Relaxed crystal structures

Mg5Si2O8F2 (P21/c), relaxed in r2SCAN+rVV10:
{"group": "P2_1/c", "cell": {"a": 7.759, "b": 4.717, "c": 10.196, "beta": 109.2}, "sites": [["Mg", "2a", 0, 0, 0], ["Mg", "4e", 0.1986, 0.0077, 0.3281], ["Mg", "4e", 0.42, 0.0074, 0.1126], ["Si", "4e", 0.2041, 0.5766, 0.1444], ["O", "4e", 0.0255, 0.7254, 0.1679], ["O", "4e", 0.2066, 0.2347, 0.1453], ["O", "4e", 0.208, 0.7221, 0.9988], ["O", "4e", 0.3766, 0.7313, 0.2608], ["F", "4e", 0.3947, 0.2244, 0.9399]]}

Mg3(BO3)(OH)2F (Pm), relaxed in r2SCAN+rVV10:
{"group": "Pm", "cell": {"a": 8.905, "b": 3.104, "c": 8.923, "beta": 119.61}, "sites": [["Mg", "1a", 0, 0, 0], ["Mg", "1a", 0.2865, 0, 0.593], ["Mg", "1a", 0.5925, 0, 0.3061], ["Mg", "1b", 0.2554, 0.5, 0.9353], ["Mg", "1b", 0.659, 0.5, 0.6262], ["Mg", "1b", 0.9707, 0.5, 0.3449], ["H", "1a", 0.4897, 0, 0.9878], ["H", "1a", 0.5994, 0, 0.7962], ["H", "1a", 0.7873, 0, 0.1232], ["H", "1b", 0.7782, 0.5, 0.9521], ["B", "1a", 0.9608, 0, 0.6347], ["B", "1b", 0.2945, 0.5, 0.3002], ["O", "1a", 0.0277, 0, 0.5231], ["O", "1a", 0.0727, 0, 0.8114], ["O", "1a", 0.4267, 0, 0.0495], ["O", "1a", 0.5364, 0, 0.6726], ["O", "1a", 0.7834, 0, 0.5673], ["O", "1a", 0.9109, 0, 0.1735], ["O", "1b", 0.183, 0.5, 0.1238], ["O", "1b", 0.2286, 0.5, 0.4125], ["O", "1b", 0.4717, 0.5, 0.364], ["O", "1b", 0.8319, 0.5, 0.8815], ["F", "1b", 0.3227, 0.5, 0.7538], ["F", "1b", 0.7191, 0.5, 0.2707]]}

Mg3(BO3)(OH)2F (P21/m), relaxed in r2SCAN+rVV10:
{"group": "P2_1/m", "cell": {"a": 8.946, "b": 3.105, "c": 8.865, "beta": 119.5}, "sites": [["Mg", "2e", 0.3754, 0.25, 0.0337], ["Mg", "2e", 0.6585, 0.25, 0.6242], ["Mg", "2e", 0.9686, 0.25, 0.3383], ["B", "2e", 0.3318, 0.25, 0.666], ["O", "2e", 0.3986, 0.25, 0.5539], ["O", "2e", 0.4436, 0.25, 0.8436], ["O", "2e", 0.156, 0.25, 0.6018], ["O", "2e", 0.7948, 0.25, 0.0769], ["O", "2e", 0.9101, 0.25, 0.71], ["F", "2e", 0.307, 0.25, 0.2147], ["H", "2e", 0.8504, 0.25, 0.0076], ["H", "2e", 0.9727, 0.25, 0.8344]]}

Mg3SiO4F2 (Pnma), relaxed in r2SCAN+rVV10:
{"group": "Pnma", "cell": {"a": 10.215, "b": 8.69, "c": 4.697}, "sites": [["Mg", "4c", 0.0936, 0.25, 0.0063], ["Mg", "8d", 0.1325, 0.5699, 0.5096], ["Si", "4c", 0.2803, 0.25, 0.5802], ["O", "4c", 0.279, 0.25, 0.237], ["O", "4c", 0.4265, 0.25, 0.7231], ["O", "8d", 0.2084, 0.1026, 0.7327], ["F", "8d", 0.0332, 0.0845, 0.2724]]}
